Relaxed surfaces of Co4Ni5 (I4/mmm)

Miller indices refer to the conventional cell with roughly a = 7.5 Å, c = 3.5 Å. A slab's termination, or an adsorbate's site, needn't be the most stable one. Unless it was free, the lattice is the bulk crystal's, which may come from another functional.

A (301) slab (20 Co and 25 Ni atoms, net moment 55.8 μB), relaxed in r2SCAN:
45
Lattice="7.3859 0 0 3.6649 6.4125 0 0 0 22.1095" pbc="T T F"
Ni 4.912 1.419 7.044
Ni 3.669 3.561 7.044
Co 6.123 3.553 7.036
Ni 2.449 1.421 7.072
Ni 7.378 1.412 7.066
Co 8.591 3.539 7.103
Ni 4.887 5.705 7.066
Co 7.336 5.702 7.103
Co 9.778 5.674 7.071
Ni 4.92 0.008 9.044
Co 3.711 2.153 9.022
Co 6.142 2.17 9.01
Ni 2.448 4.268 9.044
Co 4.931 4.255 9.01
Co 7.355 4.268 9.004
Ni 2.461 0.002 9.057
Ni 1.223 2.136 9.057
Ni 11.045 6.409 9.068
Ni 7.386 2.847 11.044
Co 4.928 2.86 11.01
Ni 6.137 5 11.044
Co 1.236 0.717 11.099
Co 3.688 0.745 11.055
Ni 6.164 0.73 11.066
Co 2.477 2.832 11.055
Ni 3.692 4.989 11.066
Ni 8.607 4.995 11.055
Ni 6.17 3.581 13.042
Co 2.453 1.424 13.087
Ni 4.941 1.441 13.052
Co 7.409 1.407 13.099
Ni 3.703 3.575 13.052
Ni 8.63 3.569 13.065
Co 4.898 5.734 13.099
Ni 7.381 5.722 13.065
Co 9.86 5.721 13.105
Co 4.959 0.037 15.006
Ni 3.715 2.156 15.038
Ni 6.172 2.164 15.044
Co 2.493 4.287 15.006
Ni 4.942 4.284 15.044
Co 7.437 4.316 15.038
Co 0.041 0.024 15.073
Ni 2.495 0.016 15.066
Ni 1.252 2.158 15.066

A (301) slab with H2O added as an adsorbate (20 Co, 2 H, 25 Ni and 1 O atoms, net moment 55.3 μB), relaxed in r2SCAN with the first 27 atoms held:
48
Lattice="7.3859 0 0 3.6649 6.4125 0 0 0 22.1095" pbc="T T F"
Ni 2.449 1.421 5.822
Ni 4.912 1.419 5.794
Ni 7.378 1.412 5.816
Ni 3.669 3.561 5.794
Co 6.123 3.553 5.786
Ni 4.887 5.705 5.816
Co 9.778 5.674 5.821
Co 8.591 3.539 5.853
Co 7.336 5.702 5.853
Ni 2.461 0.002 7.807
Ni 4.92 0.008 7.794
Ni 1.223 2.136 7.807
Co 3.711 2.153 7.772
Co 6.142 2.17 7.76
Ni 2.448 4.268 7.794
Co 4.931 4.255 7.76
Co 7.355 4.268 7.754
Ni 11.045 6.409 7.818
Co 1.236 0.717 9.849
Co 3.688 0.745 9.805
Ni 6.164 0.73 9.816
Co 2.477 2.832 9.805
Ni 7.386 2.847 9.794
Co 4.928 2.86 9.76
Ni 3.692 4.989 9.816
Ni 6.137 5 9.794
Ni 8.607 4.995 9.805
Co 2.457 1.425 11.833
Ni 4.943 1.441 11.799
Ni 3.705 3.576 11.799
Ni 6.173 3.581 11.786
Ni 8.63 3.569 11.808
Ni 7.382 5.721 11.809
Co 7.406 1.389 11.878
Co 4.881 5.74 11.877
Co 9.867 5.725 11.869
Co 2.497 4.28 13.75
Ni 2.514 0.019 13.8
Co 4.956 0.042 13.751
Ni 1.265 2.172 13.8
Ni 3.718 2.156 13.787
Ni 6.168 2.184 13.786
Ni 4.958 4.269 13.785
Co 7.441 4.316 13.789
Co 0.023 0.012 13.94
O 0.168 0.091 16.123
H 7.679 1.036 16.293
H 4.696 6.099 16.293

A (301) slab with NH3 added as an adsorbate (20 Co, 3 H, 1 N and 25 Ni atoms, net moment 55.2 μB), relaxed in r2SCAN with the first 27 atoms held:
49
Lattice="7.3859 0 0 3.6649 6.4125 0 0 0 22.1095" pbc="T T F"
Ni 2.449 1.421 5.822
Ni 4.912 1.419 5.794
Ni 7.378 1.412 5.816
Ni 3.669 3.561 5.794
Co 6.123 3.553 5.786
Ni 4.887 5.705 5.816
Co 9.778 5.674 5.821
Co 8.591 3.539 5.853
Co 7.336 5.702 5.853
Ni 2.461 0.002 7.807
Ni 4.92 0.008 7.794
Ni 1.223 2.136 7.807
Co 3.711 2.153 7.772
Co 6.142 2.17 7.76
Ni 2.448 4.268 7.794
Co 4.931 4.255 7.76
Co 7.355 4.268 7.754
Ni 11.045 6.409 7.818
Co 1.236 0.717 9.849
Co 3.688 0.745 9.805
Ni 6.164 0.73 9.816
Co 2.477 2.832 9.805
Ni 7.386 2.847 9.794
Co 4.928 2.86 9.76
Ni 3.692 4.989 9.816
Ni 6.137 5 9.794
Ni 8.607 4.995 9.805
Co 7.405 1.405 11.846
Ni 4.924 1.451 11.826
Ni 3.703 3.555 11.826
Ni 6.164 3.577 11.788
Ni 8.631 3.57 11.813
Co 4.894 5.732 11.846
Ni 7.382 5.722 11.813
Co 9.864 5.723 11.843
Co 2.466 1.431 11.857
Co 4.98 0.01 13.748
Co 2.48 4.318 13.748
Co 0.047 0.027 13.827
Ni 6.198 2.169 13.786
Ni 8.618 2.165 13.801
Ni 4.958 4.304 13.786
Co 7.437 4.315 13.789
Ni 6.157 6.407 13.801
Ni 3.728 2.163 13.953
N 3.697 2.142 15.989
H 2.843 1.707 16.325
H 4.49 1.622 16.35
H 3.743 3.089 16.352

A (301) slab with NH3 added as an adsorbate (20 Co, 3 H, 1 N and 25 Ni atoms, net moment 55.2 μB), relaxed in r2SCAN with the first 27 atoms held:
49
Lattice="7.3859 0 0 3.6649 6.4125 0 0 0 22.1095" pbc="T T F"
Ni 2.449 1.421 5.822
Ni 4.912 1.419 5.794
Ni 7.378 1.412 5.816
Ni 3.669 3.561 5.794
Co 6.123 3.553 5.786
Ni 4.887 5.705 5.816
Co 9.778 5.674 5.821
Co 8.591 3.539 5.853
Co 7.336 5.702 5.853
Ni 2.461 0.002 7.807
Ni 4.92 0.008 7.794
Ni 1.223 2.136 7.807
Co 3.711 2.153 7.772
Co 6.142 2.17 7.76
Ni 2.448 4.268 7.794
Co 4.931 4.255 7.76
Co 7.355 4.268 7.754
Ni 11.045 6.409 7.818
Co 1.236 0.717 9.849
Co 3.688 0.745 9.805
Ni 6.164 0.73 9.816
Co 2.477 2.832 9.805
Ni 7.386 2.847 9.794
Co 4.928 2.86 9.76
Ni 3.692 4.989 9.816
Ni 6.137 5 9.794
Ni 8.607 4.995 9.805
Co 2.454 1.424 11.834
Ni 4.943 1.442 11.796
Ni 3.705 3.577 11.796
Ni 6.173 3.582 11.787
Ni 8.63 3.569 11.808
Ni 7.38 5.722 11.808
Co 7.406 1.387 11.883
Co 4.879 5.742 11.883
Co 9.871 5.728 11.868
Co 4.955 0.041 13.745
Co 2.494 4.282 13.746
Ni 2.516 0.021 13.801
Ni 1.266 2.175 13.8
Ni 3.72 2.159 13.788
Ni 6.165 2.188 13.784
Ni 4.958 4.268 13.784
Co 7.443 4.32 13.786
Co 0.017 0.011 13.979
N 0.119 0.072 16.08
H 7.518 1.035 16.402
H 4.628 6.024 16.403
H 10.368 6.017 16.491
